Relaxed surfaces of CsPr2Te2I3 (Cmcm)

Miller indices refer to the conventional cell with roughly a = 4.6 Å, b = 15.6 Å, c = 19.7 Å. A slab's termination, or an adsorbate's site, needn't be the most stable one. Unless it was free, the lattice is the bulk crystal's, which may come from another functional.

A (010) slab (4 Cs, 12 I, 8 Pr and 8 Te atoms), relaxed in r2SCAN:
32
Lattice="4.6241 0 0 0 19.5635 0 0 0 30.6229" pbc="T T F"
I 2.312 2.271 8.209
I 2.312 7.51 8.209
Cs 0 14.673 8.803
Te 0 11.157 10.017
Te 0 18.188 10.017
Pr 0 1.776 10.368
Pr 0 8.006 10.368
I 0 4.891 11.26
I 2.312 14.673 11.713
Pr 2.312 11.367 12.147
Pr 2.312 17.978 12.147
Te 2.312 1.443 12.52
Te 2.312 8.338 12.52
Cs 2.312 4.891 14.407
I 0 11.973 14.366
I 0 17.372 14.366
Cs 2.312 14.673 16.216
I 0 2.191 16.257
I 0 7.59 16.257
Te 2.312 11.225 18.103
Te 2.312 18.12 18.103
Pr 2.312 1.586 18.476
Pr 2.312 8.196 18.476
I 2.312 4.891 18.909
I 0 14.673 19.363
Pr 0 11.558 20.255
Pr 0 17.787 20.255
Te 0 1.375 20.606
Te 0 8.407 20.606
Cs 0 4.891 21.82
I 2.312 12.053 22.413
I 2.312 17.292 22.413

A (041) slab (6 Cs, 18 I, 12 Pr and 12 Te atoms), relaxed in r2SCAN with the first 28 atoms held:
48
Lattice="4.6241 0 0 2.3121 39.9509 0 0 0 32.1569" pbc="T T F"
Te 4.624 13.091 13.067
I 4.624 34.078 13.143
I 2.312 4.122 13.177
Te 2.312 23.199 13.647
I 2.312 16.83 13.697
Pr 2.312 20.093 13.758
Pr 4.624 10.195 14.194
Cs 2.312 36.984 14.562
Cs 2.312 27.02 14.677
Pr 2.312 13.858 15.044
Pr 4.624 3.96 15.48
I 4.624 7.223 15.542
Te 4.624 0.854 15.591
I 4.624 19.931 16.061
I 4.624 29.926 16.095
Te 2.312 10.962 16.172
Te 2.312 33.882 17.02
I 4.624 14.918 17.096
I 4.624 24.912 17.13
Te 2.312 4.039 17.6
I 4.624 37.621 17.649
Pr 2.312 0.933 17.711
Pr 2.312 30.986 18.147
Cs 2.312 17.824 18.515
Cs 2.312 7.86 18.629
Pr 4.624 34.649 18.997
Pr 2.312 24.751 19.433
Te 2.312 21.645 19.544
I 2.312 28.277 8.054
I 2.312 23.166 9.246
Te 4.624 32.252 9.235
Pr 4.624 29.184 10.041
Cs 4.624 16.277 10.894
Pr 2.312 32.69 11.24
Pr 4.624 23.118 11.465
Te 4.624 19.938 11.621
I 4.624 26.351 11.61
I 2.312 9.261 12.193
Te 2.312 29.867 12.155
I 2.312 28.013 19.338
I 4.624 0.829 19.937
Te 4.624 31.702 20.146
I 2.312 35.593 21.008
I 4.624 18.403 21.416
Te 4.624 24.843 21.54
Pr 4.624 21.545 21.699
Cs 4.624 28.487 22.191
I 2.312 21.667 23.924

A (021) slab (4 Cs, 12 I, 8 Pr and 8 Te atoms), relaxed in r2SCAN with the first 18 atoms held:
32
Lattice="4.6241 0 0 2.3121 21.1633 0 0 0 33.1368" pbc="T T F"
Te 2.312 6.37 12.551
Cs 2.312 10.316 12.848
Pr 2.312 3.339 13.24
I 4.624 13.436 13.699
I 2.312 0.122 13.789
Te 2.312 17.495 13.868
I 4.624 3.611 15.533
Pr 2.312 14.86 15.517
I 4.624 8.704 15.652
Pr 4.624 18.618 15.668
Te 4.624 15.983 17.316
I 2.312 12.192 17.396
I 2.312 20.042 17.485
Pr 2.312 8.976 17.945
Cs 2.312 1.999 18.336
Te 2.312 5.945 18.634
Te 4.624 9.449 20.012
Cs 4.624 13.395 20.31
I 2.312 5.496 8.258
I 4.624 9.195 10.088
Pr 4.624 6.074 10.41
Cs 2.312 20.345 11.087
Te 4.624 2.851 11.185
Pr 4.624 6.4 20.759
I 4.624 3.129 21.163
Te 4.624 20.582 21.399
I 2.312 16.034 21.998
I 2.312 6.634 22.965
Pr 4.624 18.154 23.14
Pr 4.624 0.695 23.251
Te 2.312 19.145 24.912
I 2.312 2.01 24.981

A (001) slab (4 Cs, 12 I, 8 Pr and 8 Te atoms), relaxed in r2SCAN:
32
Lattice="8.3965 0 0 -2.5466 8.8908 0 0 0 35.9435" pbc="T T F"
I 4.049 1.333 8.115
Cs 0.306 2.328 8.422
I 6.157 4.162 10.75
I 4.876 8.608 10.77
Pr 4.577 1.308 11.229
Pr 3.559 5.824 11.636
Te 2.021 3.102 11.714
Te 0.83 7.327 11.661
Te 5.07 1.458 14.38
Te 3.84 5.911 14.625
Pr 1.145 7.577 14.742
Pr 2.446 3.072 14.801
I 0.911 0.256 15.342
I -0.334 4.724 15.4
Cs 6.802 1.951 17.871
I 3.091 3.295 17.987
I 1.818 7.74 17.957
Cs 5.528 6.397 18.072
I 0.939 0.278 20.544
I -0.362 4.701 20.601
Pr 1.173 7.517 21.143
Pr 2.418 3.132 21.201
Te 5.114 1.465 21.318
Te 3.796 5.904 21.563
Te 0.747 7.547 24.229
Pr 4.832 1.378 24.307
Te 2.103 2.882 24.282
Pr 3.303 5.754 24.715
I 6.15 4.162 25.174
I 4.883 8.607 25.194
Cs -0.967 6.774 27.522
I 2.776 5.779 27.828

A (010) slab (6 Cs, 18 I, 12 Pr and 12 Te atoms), relaxed in r2SCAN with the first 18 atoms held:
48
Lattice="4.6241 0 0 0 19.5635 0 0 0 38.6948" pbc="T T F"
Cs 2.312 4.891 14.361
I 0 2.331 16.338
I 0 7.45 16.338
Cs 2.312 14.673 16.262
Te 2.312 11.138 18.042
Te 2.312 18.207 18.042
Pr 2.312 1.708 18.561
Pr 2.312 8.074 18.561
I 2.312 4.891 19.28
I 0 14.673 19.414
Pr 0 11.49 20.134
Pr 0 17.856 20.134
Te 0 1.356 20.653
Te 0 8.425 20.653
Cs 0 4.891 22.433
I 2.312 12.113 22.357
I 2.312 17.232 22.357
Cs 0 14.673 24.334
I 2.312 2.237 8.198
I 2.312 7.545 8.198
Cs 0 14.673 8.798
Te 0 11.166 10.027
Te 0 18.179 10.027
Pr 0 1.767 10.363
Pr 0 8.015 10.363
I 0 4.891 11.215
I 2.312 14.673 11.713
Pr 2.312 11.374 12.157
Pr 2.312 17.971 12.157
Te 2.312 1.438 12.517
Te 2.312 8.343 12.517
I 0 11.989 14.374
I 0 17.357 14.374
I 2.312 2.207 24.32
I 2.312 7.575 24.32
Te 0 11.22 26.178
Te 0 18.125 26.178
Pr 0 1.593 26.538
Pr 0 8.189 26.538
I 0 4.891 26.982
I 2.312 14.673 27.48
Pr 2.312 11.549 28.332
Pr 2.312 17.797 28.332
Te 2.312 1.384 28.668
Te 2.312 8.398 28.668
Cs 2.312 4.891 29.897
I 0 12.018 30.497
I 0 17.327 30.497
